Relaxed point defects in Ga4GeSb2Se (I-4)

Each is one defect in a periodic cell, named by the atoms that it adds and removes. Nearby atoms may have rearranged, and its site needn't be the most stable one. Unless it was free, the lattice is the bulk crystal's, which may come from another functional.

One Ga vacancy (Ga23Ge6Sb12Se6, charge -3), loosely relaxed in r2SCAN:
47
Lattice="2.9822 -8.9466 -5.8987 2.9822 8.9466 -5.8987 8.9466 -2.9822 5.8987" pbc="T T T"
Sb 5.966 -2.966 -8.861
Se 8.957 -0.039 -8.84
Ga 4.419 1.621 -7.403
Ga 7.634 -1.54 -7.33
Ga 4.426 -4.434 -7.239
Ge 8.926 -3.017 -5.895
Sb 5.951 -0.007 -5.94
Ge 3.005 2.968 -5.934
Sb 5.729 -6.138 -5.713
Ge 3.275 -8.568 -5.586
Ga 7.419 -4.437 -4.604
Ga 13.604 -4.235 -4.61
Ga 4.377 -1.588 -4.501
Ga 10.377 -1.627 -4.505
Ga 7.499 1.606 -4.53
Ga 4.419 4.368 -4.51
Sb 3.099 -6.137 -3.228
Sb 8.911 -5.975 -2.972
Se 5.947 -2.99 -2.972
Se 11.92 -2.985 -2.955
Sb 8.927 -0.004 -2.958
Se 5.974 2.982 -2.959
Se 11.896 2.997 -2.95
Sb 2.966 -0.001 -2.892
Ga 4.483 -4.61 -1.509
Ga 7.304 -7.486 -1.43
Ga 10.538 -4.532 -1.421
Ga 7.288 -1.434 -1.398
Ga 10.551 1.443 -1.406
Ga 7.351 4.518 -1.398
Ga 10.652 -10.566 -1.309
Ga 4.507 1.534 -1.313
Ga 1.244 -1.328 -1.23
Ge 5.939 -5.971 -0.071
Sb 8.951 -8.959 -0.014
Ge 11.902 -5.974 -0.012
Sb 2.991 -2.989 -0.025
Sb 8.926 -2.984 -0.006
Ge 5.92 0.012 0.005
Sb 8.975 3 0.024
Ga 10.497 -7.368 1.447
Ga 7.364 -4.624 1.385
Ga 10.516 -1.381 1.403
Ga 7.408 1.359 1.406
Ga 4.511 -1.381 1.466
Se 8.971 0.011 2.942
Sb 6.008 -2.985 2.977

One Ga vacancy (Ga23Ge6Sb12Se6, charge -2, atomic moments summing to 0.5 μB), loosely relaxed in r2SCAN:
47
Lattice="2.9822 -8.9466 -5.8987 2.9822 8.9466 -5.8987 8.9466 -2.9822 5.8987" pbc="T T T"
Se 8.937 -0.031 -8.877
Sb 5.98 -2.954 -8.811
Ga 7.67 -1.518 -7.317
Ga 4.4 1.611 -7.35
Ga 4.433 -4.446 -7.219
Ge 8.9 -3.038 -5.876
Sb 5.964 -0.013 -5.932
Sb 11.912 0.007 -5.874
Sb 5.734 -6.204 -5.757
Ge 3.075 -8.697 -5.735
Ga 7.413 -4.502 -4.6
Ga 13.552 -4.267 -4.477
Ga 4.391 -1.612 -4.509
Ga 10.355 -1.645 -4.491
Ga 7.51 1.613 -4.532
Ga 4.407 4.393 -4.507
Sb 3.058 -6.212 -3.207
Sb 8.904 -6.002 -2.951
Se 5.936 -3.024 -2.986
Se 5.992 3.016 -2.981
Se 11.911 -2.987 -2.922
Sb 8.935 0.006 -2.941
Sb 3.025 0.053 -2.933
Ga 4.482 -4.643 -1.53
Ga 10.567 -10.461 -1.362
Ga 7.275 -7.515 -1.435
Ga 10.536 -4.55 -1.402
Ga 7.284 -1.446 -1.403
Ga 10.586 1.478 -1.417
Ga 7.354 4.55 -1.395
Ga 1.432 -1.274 -1.261
Ga 4.557 1.575 -1.336
Ge 5.945 -5.979 -0.08
Ge 11.903 -5.997 -0.002
Sb 3.014 -2.981 -0.025
Sb 8.93 -2.988 -0.005
Ge 5.93 0.028 -0.02
Ge 11.935 0.005 -0.02
Sb 8.991 3.026 0.016
Ga 7.38 -4.633 1.381
Ga 10.487 -1.355 1.402
Ga 7.41 1.377 1.396
Ga 10.521 -7.385 1.483
Ga 4.525 -1.348 1.459
Se 8.955 0.036 2.945
Se 8.962 -5.911 2.966
Sb 6.013 -2.978 2.954

One interstitial Se atom (Ga24Ge6Sb12Se7, charge -2), loosely relaxed in r2SCAN:
49
Lattice="2.9822 -8.9466 -5.8987 2.9822 8.9466 -5.8987 8.9466 -2.9822 5.8987" pbc="T T T"
Sb 5.929 2.974 -8.811
Sb 6.382 -2.961 -8.414
Ga 4.275 -4.498 -7.311
Ga 7.815 -1.238 -7.175
Ga 4.246 1.69 -7.165
Sb 5.926 -5.979 -5.881
Ge 2.992 -2.991 -5.889
Ge 8.959 -2.926 -5.879
Sb 11.952 -0.059 -5.901
Sb 5.921 0.075 -5.884
Ge 14.786 -3.272 -5.695
Ga 4.334 -7.627 -4.519
Ga 7.451 -4.298 -4.514
Ga 4.427 -1.629 -4.478
Ga 7.529 1.599 -4.508
Ga 4.349 4.494 -4.461
Ga 10.463 -1.694 -4.44
Ga 13.592 -4.697 -4.1
Se 12.553 -6.919 -3.704
Se 5.847 2.961 -3.109
Se 6.059 -8.807 -2.981
Sb 8.942 -5.833 -2.996
Sb 2.975 -0.052 -2.954
Sb 8.965 -0.034 -2.991
Se 11.9 2.961 -2.986
Se 5.966 -2.954 -2.942
Se 12.005 -2.971 -2.846
Ga 7.025 4.675 -1.747
Ga 7.445 -7.356 -1.419
Ga 4.598 -4.526 -1.402
Ga 10.584 -4.5 -1.385
Ga 1.328 -1.466 -1.384
Ga 7.362 -1.389 -1.392
Ga 4.551 1.461 -1.45
Ga 10.366 1.556 -1.389
Ga 10.383 -10.879 -1.237
Sb 8.836 3.468 -0.452
Ge 6.061 0.176 -0.069
Ge 5.989 -5.983 -0.031
Sb 8.944 -2.977 0.001
Sb 3.019 -2.944 -0.011
Ge 11.734 0.157 0.112
Ga 7.398 1.877 1.064
Ga 4.586 -1.189 1.276
Ga 10.493 -7.345 1.397
Ga 7.37 -4.576 1.384
Ga 10.409 -1.388 1.526
Sb 5.822 -2.926 2.797
Se 9.007 -0.663 3.404

One interstitial Se atom (Ga24Ge6Sb12Se7, charge -1, atomic moments summing to 0.6 μB), loosely relaxed in r2SCAN:
49
Lattice="2.9822 -8.9466 -5.8987 2.9822 8.9466 -5.8987 8.9466 -2.9822 5.8987" pbc="T T T"
Sb 5.952 2.979 -8.817
Sb 6.29 -2.949 -8.5
Ga 4.278 -4.499 -7.316
Ga 7.752 -1.287 -7.161
Ga 4.27 1.682 -7.19
Sb 5.938 -5.969 -5.875
Sb 11.953 -0.058 -5.895
Sb 5.916 0.083 -5.869
Ge 8.926 -2.898 -5.803
Ge 2.926 8.687 -5.715
Ga 4.363 -7.616 -4.502
Ga 7.421 -4.296 -4.474
Ga 4.423 -1.634 -4.497
Ga 7.533 1.612 -4.495
Ga 4.385 4.458 -4.456
Ga 10.457 -1.645 -4.411
Ga 13.526 -4.636 -4.177
Se 6.04 -8.862 -2.96
Sb 8.921 -5.837 -2.999
Sb 2.973 -0.056 -2.978
Se 5.899 2.984 -3.035
Se 11.986 -2.975 -2.856
Se 5.939 -2.948 -2.932
Sb 8.96 -0.002 -2.948
Ga 7.016 4.778 -1.689
Ga 4.525 1.453 -1.46
Ga 7.433 -7.387 -1.426
Ga 4.61 -4.536 -1.389
Ga 10.563 -4.51 -1.39
Ga 1.363 -1.477 -1.395
Ga 7.351 -1.406 -1.389
Ga 10.445 1.549 -1.381
Ga 10.419 -10.839 -1.215
Sb 8.889 3.452 -0.434
Ge 6.018 0.146 -0.095
Ge 6.001 -5.998 -0.029
Ge 11.933 -5.978 -0.011
Sb 3.03 -2.958 0
Sb 8.937 -2.976 0.006
Ge 11.776 0.128 0.112
Ga 7.301 1.869 1.017
Ga 4.574 -1.21 1.3
Ga 10.512 -7.357 1.393
Ga 7.394 -4.606 1.388
Ga 10.43 -1.396 1.501
Se 9.483 1.979 2.092
Sb 5.879 -2.923 2.812
Se 8.954 -5.99 2.912
Se 9.04 -0.601 3.385

One interstitial Sb atom (Ga24Ge6Sb13Se6, charge +1), loosely relaxed in r2SCAN:
49
Lattice="2.9822 -8.9466 -5.8987 2.9822 8.9466 -5.8987 8.9466 -2.9822 5.8987" pbc="T T T"
Sb 6.068 -3.017 -8.781
Sb 5.926 2.953 -8.844
Ga 7.617 -1.46 -7.376
Ga 4.341 -4.434 -7.326
Ga 4.324 1.532 -7.305
Sb 5.883 -6.017 -5.92
Sb 5.938 -0.024 -5.946
Ge 8.782 -2.841 -5.76
Ga 4.277 4.419 -4.673
Ga 4.374 -1.645 -4.555
Ga 7.638 1.512 -4.615
Ga 4.374 -7.575 -4.493
Ga 10.615 -1.732 -4.526
Ga 7.341 -4.361 -4.409
Ga 13.684 -4.369 -4.39
Sb 5.659 2.658 -3.329
Sb 8.93 -0.181 -3.107
Sb 2.809 -0.112 -3.073
Se 5.994 -8.92 -2.993
Sb 8.96 -5.94 -3.016
Se 11.887 2.919 -3.013
Se 12.001 -3.064 -2.937
Se 5.828 -2.99 -2.925
Ga 10.508 1.327 -1.608
Ga 10.683 -10.418 -1.458
Ga 7.39 -7.39 -1.463
Ga 1.292 -1.494 -1.462
Ga 7.278 -1.481 -1.456
Ga 4.362 1.24 -1.468
Ga 4.524 -4.56 -1.384
Ga 10.533 -4.542 -1.417
Ga 8.1 4.799 -1.086
Se 5.921 3.885 -1.036
Sb 8.995 -8.955 -0.071
Ge 5.991 -5.987 -0.088
Ge 11.904 -5.998 -0.056
Sb 8.905 -2.992 -0.061
Ge 5.926 0.002 -0.1
Ge 11.834 -0.007 -0.119
Sb 2.941 -2.962 -0.047
Ge 0.017 -0.007 -0.033
Sb 9.256 2.886 0.135
Ga 7.409 -4.647 1.35
Ga 4.505 -1.352 1.348
Ga 10.437 -1.356 1.33
Ga 7.357 1.433 1.267
Ga 10.504 -7.363 1.383
Sb 6.111 -2.848 2.843
Se 8.958 0.048 2.873

One interstitial Sb atom (Ga24Ge6Sb13Se6, charge +3), loosely relaxed in r2SCAN:
49
Lattice="2.9822 -8.9466 -5.8987 2.9822 8.9466 -5.8987 8.9466 -2.9822 5.8987" pbc="T T T"
Ge 5.943 0.004 -11.751
Sb 5.971 2.995 -8.811
Sb 5.765 -2.81 -8.68
Ga 7.704 -1.595 -7.339
Ga 4.256 1.506 -7.346
Ga 4.288 -4.455 -7.193
Sb 5.952 -0.108 -5.908
Sb 5.935 6.014 -5.851
Sb 5.934 -5.953 -5.837
Ge 2.951 -2.985 -5.83
Ge 8.969 -2.999 -5.83
Sb 11.956 -0.02 -5.834
Ge 2.964 2.996 -5.831
Sb 6.18 2.83 -5.4
Ga 8.177 1.014 -4.78
Ga 4.403 -7.582 -4.466
Ga 7.503 -4.361 -4.466
Ga 13.401 -4.307 -4.487
Ga 10.461 -1.691 -4.451
Ga 4.35 -1.619 -4.391
Ga 4.109 4.628 -4.371
Se 6.019 -2.906 -2.955
Se 5.97 -8.946 -2.946
Sb 8.938 -5.938 -2.898
Se 11.883 -3.049 -2.916
Sb 2.965 0.027 -2.889
Se 11.902 3.002 -2.893
Sb 8.923 5.997 -2.873
Sb 9.14 -0.19 -2.763
Se 5.692 3.209 -2.753
Ga 4.632 -4.382 -1.505
Ga 10.589 -10.472 -1.369
Ga 7.381 -7.502 -1.417
Ga 1.33 -1.4 -1.382
Ga 10.517 -4.542 -1.307
Ga 7.302 -1.452 -1.302
Ga 4.542 1.435 -1.316
Ga 10.6 1.508 -1.337
Ga 7.357 4.542 -1.324
Ge 6.055 -5.883 -0.056
Ge 5.965 0.035 0.037
Sb 8.927 -2.986 0.07
Sb 8.924 2.954 0.051
Ga 4.559 -1.361 1.435
Ga 10.447 -7.299 1.48
Ga 7.385 -4.545 1.537
Ga 10.465 -1.364 1.48
Ga 7.387 1.364 1.48
Se 8.942 0.021 2.997

One interstitial Sb atom (Ga24Ge6Sb13Se6, charge -1), loosely relaxed in r2SCAN:
49
Lattice="2.9822 -8.9466 -5.8987 2.9822 8.9466 -5.8987 8.9466 -2.9822 5.8987" pbc="T T T"
Sb 5.971 -2.986 -8.933
Sb 5.859 2.987 -8.74
Ga 4.339 -4.358 -7.303
Ga 7.558 -1.559 -7.342
Ga 4.253 1.536 -7.231
Sb 5.924 -0.045 -5.977
Ge 8.931 -2.801 -5.757
Sb 5.732 -5.928 -5.694
Ga 7.825 1.298 -4.849
Ga 4.337 4.387 -4.766
Ga 13.468 -4.378 -4.509
Ga 7.481 -4.312 -4.512
Ga 10.618 -1.703 -4.465
Ga 4.392 -1.576 -4.483
Ga 4.268 -7.594 -4.348
Sb 9.148 -0.2 -3.052
Se 5.972 -8.945 -2.955
Sb 9.002 -5.94 -3.05
Se 5.928 -2.96 -2.96
Sb 2.937 0.068 -2.979
Se 11.999 -3.068 -2.937
Sb 8.947 5.966 -2.925
Se 7.191 1.888 -2.679
Sb 5.305 3.572 -2.558
Ga 7.436 -7.39 -1.515
Ga 7.308 -1.36 -1.474
Ga 10.476 1.479 -1.514
Ga 10.605 -10.48 -1.432
Ga 4.597 -4.517 -1.413
Ga 10.483 -4.502 -1.377
Ga 1.385 -1.397 -1.447
Ga 7.286 4.753 -1.253
Ga 4.305 1.512 -1.23
Ge 6.065 -5.977 -0.142
Sb 3.007 -2.93 -0.059
Ge 11.769 0.034 -0.09
Ge 5.889 0.063 -0.069
Sb 8.938 3.056 -0.068
Sb 8.996 -8.948 -0.046
Ge 11.898 -5.916 -0.002
Sb 8.865 -2.941 -0.001
Ge 11.925 5.953 -0.001
Ga 7.417 1.4 1.29
Ga 10.504 -7.338 1.402
Ga 7.364 -4.614 1.404
Ga 4.569 -1.361 1.407
Ga 10.43 -1.322 1.391
Se 8.948 -5.954 2.919
Se 8.93 0.049 2.928

One interstitial Sb atom (Ga24Ge6Sb13Se6, charge -3), loosely relaxed in r2SCAN:
49
Lattice="2.9822 -8.9466 -5.8987 2.9822 8.9466 -5.8987 8.9466 -2.9822 5.8987" pbc="T T T"
Sb 6.08 -3.003 -8.886
Sb 6.089 2.882 -8.797
Ga 7.896 -1.873 -7.35
Ga 4.605 -4.504 -7.253
Ga 4.538 1.371 -7.212
Sb 10.391 -4.594 -6.181
Sb 6.164 -0.267 -5.996
Ge 3.146 -3.08 -5.896
Sb 6.131 -6.055 -5.796
Sb 12.076 -0.167 -5.832
Ge 9.032 2.867 -5.838
Sb 6.081 5.885 -5.751
Ge 3.019 8.758 -5.806
Ge 8.847 -2.72 -5.286
Ga 12.774 -4.114 -5.115
Ga 7.522 1.44 -4.568
Ga 4.317 4.204 -4.562
Ga 4.515 -7.714 -4.454
Ga 4.487 -1.642 -4.464
Ga 7.473 -4.367 -4.181
Ga 10.505 -1.456 -4.125
Se 5.811 2.652 -3.24
Sb 2.955 -0.088 -2.954
Se 6.161 -9.03 -2.885
Se 12.03 -3.046 -2.902
Sb 9.011 -6.005 -2.798
Se 5.907 -2.966 -2.759
Sb 8.963 0.147 -2.79
Ga 6.509 5.184 -2.646
Ga 4.595 1.334 -1.498
Ga 10.873 -10.559 -1.39
Ga 7.477 -7.525 -1.269
Ga 4.65 -4.616 -1.284
Ga 10.705 -4.563 -1.34
Ga 1.464 -1.566 -1.333
Ga 7.439 -1.431 -1.294
Ga 10.636 1.507 -1.344
Ge 11.949 -0.175 -0.158
Ge 6.067 0.124 -0.058
Sb 9.048 -3.044 0.017
Ga 7.222 1.998 0.953
Sb 9.831 2.234 0.992
Ga 10.641 -7.439 1.398
Ga 7.5 -4.649 1.406
Ga 4.812 -1.335 1.398
Ga 10.541 -1.373 1.454
Se 9.074 -6.043 2.941
Sb 6.244 -2.955 2.934
Se 9.165 -0.073 3.107

One interstitial Sb atom (Ga24Ge6Sb13Se6, charge +2, atomic moments summing to 0.6 μB), loosely relaxed in r2SCAN:
49
Lattice="2.9822 -8.9466 -5.8987 2.9822 8.9466 -5.8987 8.9466 -2.9822 5.8987" pbc="T T T"
Sb 5.95 2.995 -8.79
Sb 5.88 -2.833 -8.707
Ga 7.722 -1.503 -7.265
Ga 4.23 1.577 -7.293
Ga 4.306 -4.39 -7.225
Sb 5.794 -0.135 -5.944
Sb 5.9 -5.923 -5.831
Ge 8.972 -2.955 -5.786
Ge 14.878 -2.968 -5.848
Sb 11.93 -0.043 -5.804
Sb 5.917 5.998 -5.846
Ga 8.492 0.582 -5.316
Sb 6.454 2.572 -5.232
Ga 4.376 -7.559 -4.459
Ga 7.467 -4.325 -4.465
Ga 13.435 -4.314 -4.444
Ga 4.214 4.526 -4.392
Ga 10.446 -1.691 -4.322
Ga 4.281 -1.632 -4.343
Se 5.981 -8.921 -2.965
Sb 8.942 -5.916 -2.927
Se 11.919 -3.051 -2.872
Se 5.966 -2.902 -2.942
Sb 2.926 0.066 -2.877
Se 11.908 3.013 -2.889
Sb 8.913 6.009 -2.875
Sb 9.038 -0.085 -2.831
Se 5.741 3.179 -2.713
Ga 4.585 -4.388 -1.464
Ga 10.573 -10.461 -1.356
Ga 7.405 -7.482 -1.421
Ga 10.551 1.512 -1.354
Ga 10.497 -4.522 -1.304
Ga 1.339 -1.394 -1.344
Ga 7.288 -1.41 -1.336
Ga 4.516 1.449 -1.282
Ga 7.353 4.584 -1.283
Ge 6.078 -5.84 -0.1
Ge 5.949 0.036 0.045
Ge 11.867 -5.964 0.064
Sb 8.888 -2.967 0.057
Ge 11.862 0.052 0.071
Sb 8.933 2.995 0.057
Ga 4.531 -1.368 1.415
Ga 10.441 -7.32 1.48
Ga 7.382 -4.55 1.549
Ga 10.424 -1.335 1.458
Ga 7.39 1.387 1.453
Se 8.92 0.047 3.008

One interstitial Sb atom (Ga24Ge6Sb13Se6, charge -2, atomic moments summing to 0.6 μB), loosely relaxed in r2SCAN:
49
Lattice="2.9822 -8.9466 -5.8987 2.9822 8.9466 -5.8987 8.9466 -2.9822 5.8987" pbc="T T T"
Sb 6.076 -3.104 -8.914
Sb 6.065 2.907 -8.797
Ga 7.903 -1.857 -7.365
Ga 4.56 -4.531 -7.253
Ga 4.544 1.354 -7.245
Sb 10.429 -4.618 -6.159
Sb 6.157 -0.273 -6.01
Ge 3.135 -3.078 -5.896
Ge 9.028 2.869 -5.855
Sb 6.115 -6.045 -5.795
Sb 12.055 -0.154 -5.839
Ge 3.034 8.805 -5.83
Sb 6.088 5.892 -5.745
Ge 8.858 -2.753 -5.298
Ga 12.799 -4.023 -5.126
Ga 7.532 1.44 -4.584
Ga 4.374 4.153 -4.562
Ga 4.486 -1.65 -4.466
Ga 4.498 -7.678 -4.444
Ga 7.459 -4.369 -4.184
Ga 10.48 -1.437 -4.141
Se 5.857 2.652 -3.214
Se 6.141 -9.017 -2.909
Se 12.005 -3.021 -2.905
Sb 2.976 -0.095 -2.932
Sb 9.001 -5.998 -2.794
Se 5.916 -2.963 -2.762
Sb 8.959 0.166 -2.779
Ga 6.499 5.157 -2.572
Ga 4.604 1.351 -1.466
Ga 10.825 -10.55 -1.406
Ga 7.457 -7.528 -1.29
Ga 4.645 -4.609 -1.286
Ga 10.696 -4.562 -1.336
Ga 1.461 -1.566 -1.318
Ga 7.447 -1.441 -1.296
Ga 10.718 1.436 -1.347
Ge 11.984 -0.226 -0.123
Ge 6.088 0.118 -0.052
Sb 9.05 -3.046 0.028
Sb 9.882 2.342 0.937
Ga 7.269 1.948 1.019
Ga 10.616 -7.424 1.393
Ga 7.487 -4.656 1.4
Ga 4.793 -1.313 1.389
Ga 10.533 -1.394 1.486
Sb 6.199 -2.957 2.906
Se 9.066 -6.039 2.956
Se 9.119 -0.066 3.083

One interstitial Ge atom (Ga24Ge7Sb12Se6, charge +2), relaxed in r2SCAN:
49
Lattice="2.9822 -8.9466 -5.8987 2.9822 8.9466 -5.8987 8.9466 -2.9822 5.8987" pbc="T T T"
Sb 5.965 -3.013 -8.862
Se 8.921 -0.04 -8.823
Ga 4.349 -4.385 -7.294
Ga 7.546 -1.601 -7.301
Ga 4.394 1.543 -7.302
Sb 5.918 -5.958 -5.854
Ge 8.961 -3.016 -5.884
Sb 5.978 -0.022 -5.907
Sb 11.917 -0.021 -5.904
Ge 3.017 2.969 -5.91
Sb 5.963 5.971 -5.891
Ge 2.984 8.925 -5.895
Ge 8.938 -5.943 -5.826
Ga 13.486 -4.344 -4.464
Ga 4.382 -1.606 -4.547
Ga 10.412 -1.646 -4.472
Ga 7.53 1.595 -4.531
Ga 4.43 4.348 -4.499
Ga 4.395 -7.617 -4.45
Ga 7.367 -4.218 -4.37
Sb 2.991 -5.946 -2.957
Se 11.964 -2.975 -2.953
Sb 2.885 -0.066 -3.026
Sb 8.967 0.001 -2.984
Se 6.01 2.983 -2.968
Se 11.918 2.977 -2.961
Sb 8.918 -5.956 -2.898
Se 5.879 -2.88 -2.889
Ga 4.462 1.349 -1.517
Ga 7.506 4.651 -1.505
Ga 10.574 -10.495 -1.364
Ga 7.277 -7.462 -1.377
Ga 4.573 -4.514 -1.387
Ga 10.588 -4.475 -1.426
Ga 1.339 -1.475 -1.387
Ga 7.348 -1.36 -1.41
Ga 10.596 1.395 -1.437
Sb 8.934 -2.963 -0.059
Ge 11.882 -5.975 -0.019
Ge 5.962 -5.946 -0.022
Ge 5.942 0.05 0.013
Sb 8.994 2.95 0.018
Ga 10.488 -1.375 1.349
Ga 10.47 -7.347 1.401
Ga 7.445 -4.611 1.352
Ga 4.481 -1.329 1.404
Ga 7.508 1.26 1.53
Sb 6.076 -2.897 2.839
Se 9.019 -0.059 3.007

One interstitial Ge atom (Ga24Ge7Sb12Se6, charge -2), loosely relaxed in r2SCAN:
49
Lattice="2.9822 -8.9466 -5.8987 2.9822 8.9466 -5.8987 8.9466 -2.9822 5.8987" pbc="T T T"
Sb 6.001 -3.039 -8.929
Sb 5.853 2.984 -8.742
Ga 4.34 -4.351 -7.293
Ga 7.539 -1.564 -7.337
Ga 4.233 1.554 -7.213
Sb 5.922 -0.033 -5.977
Ge 8.925 -2.79 -5.753
Sb 5.746 -5.922 -5.708
Ga 7.861 1.265 -4.844
Ga 4.458 4.254 -4.594
Ga 13.481 -4.443 -4.511
Ga 7.465 -4.291 -4.511
Ga 10.632 -1.729 -4.455
Ga 4.377 -1.553 -4.474
Ga 4.277 -7.587 -4.363
Sb 9.005 -5.936 -3.067
Se 5.966 -8.946 -2.957
Sb 9.191 -0.2 -3.044
Se 12.024 -3.093 -2.929
Se 5.914 -2.945 -2.948
Sb 2.958 0.094 -2.942
Sb 8.9 5.959 -2.913
Se 7.158 1.886 -2.714
Ge 5.401 3.494 -2.555
Ga 7.442 -7.386 -1.526
Ga 7.303 -1.311 -1.479
Ga 10.476 1.496 -1.477
Ga 10.596 -10.501 -1.436
Ga 4.585 -4.516 -1.399
Ga 10.468 -4.498 -1.373
Ga 1.405 -1.399 -1.425
Ga 4.388 1.656 -1.311
Ga 7.111 4.712 -1.343
Ge 6.068 -5.984 -0.145
Ge 5.855 0.102 -0.091
Sb 8.883 3.091 -0.113
Sb 8.995 -8.956 -0.048
Ge 11.891 -5.908 0.003
Sb 2.982 -2.966 -0.016
Sb 8.849 -2.926 0.002
Ge 11.807 0.084 -0.036
Ge 11.919 5.938 0.01
Ga 7.423 1.395 1.268
Ga 10.497 -7.334 1.402
Ga 7.345 -4.602 1.413
Ga 4.571 -1.358 1.38
Ga 10.451 -1.328 1.388
Se 8.948 -5.943 2.924
Se 8.929 0.042 2.932

One interstitial Ge atom (Ga24Ge7Sb12Se6, charge -4), loosely relaxed in r2SCAN:
49
Lattice="2.9822 -8.9466 -5.8987 2.9822 8.9466 -5.8987 8.9466 -2.9822 5.8987" pbc="T T T"
Ga 5.364 -1.441 -9.381
Ga 7.472 -1.352 -7.603
Ga 3.945 -4.47 -7.454
Ga 4.311 1.509 -7.468
Sb 5.87 -5.86 -6.087
Ge 8.897 -2.789 -6.013
Sb 5.918 0.029 -5.954
Sb 11.859 -0.078 -5.829
Ga 4.642 4.182 -4.795
Ga 4.438 -7.588 -4.735
Ga 7.473 -4.254 -4.644
Ga 4.33 -1.558 -4.556
Ga 7.628 1.479 -4.595
Ga 10.32 -1.689 -4.364
Se 6.064 -8.832 -3.054
Sb 3.026 -6.011 -3.086
Sb 2.867 0.102 -3.072
Se 6.079 2.661 -3.112
Sb 8.925 -5.856 -3.018
Se 11.895 -3.035 -2.987
Se 5.925 -2.94 -3.03
Se 11.843 2.983 -2.992
Sb 8.949 -0.03 -2.919
Sb 8.748 5.785 -2.87
Sb 4.173 5.138 -2.487
Ga 7.44 -7.389 -1.452
Ga 4.638 -4.558 -1.529
Ga 1.314 -1.375 -1.476
Ga 4.505 1.411 -1.472
Ga 10.46 -4.385 -1.378
Ga 7.28 -1.403 -1.38
Ga 10.429 1.561 -1.347
Ga 7.103 4.307 -1.333
Ga 10.366 -10.8 -1.22
Sb 3.063 -2.947 -0.195
Ge 11.959 0.017 -0.243
Ge 6.014 -5.979 -0.082
Ge 11.791 -5.917 -0.016
Ge 5.883 0.039 -0.016
Sb 8.952 -2.802 0.105
Sb 9.007 3.198 0.171
Ge 11.84 5.684 0.169
Ga 7.347 1.47 1.31
Ga 10.435 -7.335 1.392
Ga 7.356 -4.518 1.365
Ga 4.559 -1.419 1.41
Ga 10.514 -0.868 1.533
Ge 10.777 2.055 2.163
Se 8.466 -0.225 3.081

One interstitial Ge atom (Ga24Ge7Sb12Se6, charge +1, atomic moments summing to 0.6 μB), loosely relaxed in r2SCAN:
49
Lattice="2.9822 -8.9466 -5.8987 2.9822 8.9466 -5.8987 8.9466 -2.9822 5.8987" pbc="T T T"
Sb 5.982 -3.039 -8.876
Se 8.93 -0.05 -8.815
Ga 4.383 -4.403 -7.277
Ga 7.553 -1.631 -7.298
Ga 4.377 1.536 -7.324
Ge 8.879 -5.96 -5.858
Ge 8.942 -3.044 -5.856
Sb 5.968 -0.032 -5.94
Sb 11.924 -0.025 -5.909
Ge 2.986 8.914 -5.875
Sb 5.947 -5.927 -5.783
Ga 7.521 1.61 -4.605
Ga 4.426 4.339 -4.571
Ga 13.482 -4.373 -4.466
Ga 4.376 -1.586 -4.533
Ga 10.398 -1.645 -4.481
Ga 4.409 -7.617 -4.447
Ga 7.401 -4.207 -4.248
Se 5.996 2.98 -3.112
Sb 2.987 -5.947 -2.965
Se 11.947 -2.994 -2.96
Sb 2.907 -0.033 -3.015
Sb 8.94 0.026 -3.012
Sb 8.936 -5.959 -2.888
Se 5.839 -2.805 -2.863
Ga 4.51 1.393 -1.52
Ga 10.564 1.41 -1.453
Ga 7.44 4.568 -1.497
Ga 10.583 -10.517 -1.361
Ga 7.306 -7.454 -1.397
Ga 4.577 -4.499 -1.409
Ga 10.576 -4.485 -1.404
Ga 1.348 -1.455 -1.401
Ga 7.334 -1.317 -1.384
Ge 5.98 -5.938 -0.065
Sb 8.933 -2.945 -0.056
Ge 11.933 -0.016 -0.053
Ge 11.906 -5.969 -0.022
Sb 2.986 -2.966 -0.018
Sb 8.979 2.923 0.042
Ge 5.958 0.081 0.074
Ga 7.435 -4.601 1.347
Ga 10.478 -7.339 1.388
Ga 10.497 -1.368 1.359
Ga 4.499 -1.347 1.41
Ga 7.513 1.276 1.624
Se 8.943 -5.958 2.928
Sb 6.044 -2.941 2.881
Se 9.074 -0.105 3.04

One interstitial Ge atom (Ga24Ge7Sb12Se6, charge -1, atomic moments summing to 0.6 μB), loosely relaxed in r2SCAN:
49
Lattice="2.9822 -8.9466 -5.8987 2.9822 8.9466 -5.8987 8.9466 -2.9822 5.8987" pbc="T T T"
Sb 5.958 -3.002 -8.894
Se 8.942 -0.01 -8.861
Sb 5.849 2.993 -8.742
Ga 4.31 -4.362 -7.281
Ga 7.557 -1.58 -7.336
Ga 4.261 1.541 -7.207
Ge 8.927 -2.979 -5.891
Sb 5.95 -0.032 -5.945
Sb 5.708 -5.947 -5.701
Ga 7.832 1.39 -4.851
Ga 4.415 4.35 -4.597
Ga 7.447 -4.358 -4.521
Ga 13.495 -4.367 -4.45
Ga 10.521 -1.768 -4.515
Ga 4.379 -1.562 -4.473
Ga 4.252 -7.601 -4.346
Sb 9.01 -5.94 -3.05
Sb 9.099 -0.165 -3.074
Se 5.942 -2.95 -2.974
Se 11.978 -3.043 -2.935
Sb 2.943 0.076 -2.94
Se 7.272 2.214 -2.69
Ge 5.229 3.471 -2.526
Ga 7.445 -7.408 -1.536
Ga 7.293 -1.335 -1.47
Ga 10.513 1.451 -1.489
Ga 10.578 -10.494 -1.411
Ga 4.597 -4.505 -1.428
Ga 10.485 -4.483 -1.386
Ga 1.382 -1.416 -1.422
Ga 7.337 4.543 -1.411
Ga 4.346 1.586 -1.246
Ge 6.101 -5.947 -0.19
Ge 5.882 0.094 -0.07
Sb 8.957 -8.97 -0.03
Ge 11.876 -5.907 0.007
Sb 2.995 -2.959 -0.029
Sb 8.884 -2.898 -0.017
Ge 11.832 0.059 -0.022
Sb 9.004 3.032 0.006
Ge 11.913 5.942 0.007
Ga 7.428 1.387 1.305
Ga 10.473 -7.337 1.402
Ga 7.388 -4.585 1.37
Ga 4.559 -1.353 1.375
Ga 10.452 -1.311 1.411
Se 8.935 -5.945 2.916
Sb 5.966 -2.978 2.938
Se 8.912 0.037 2.952
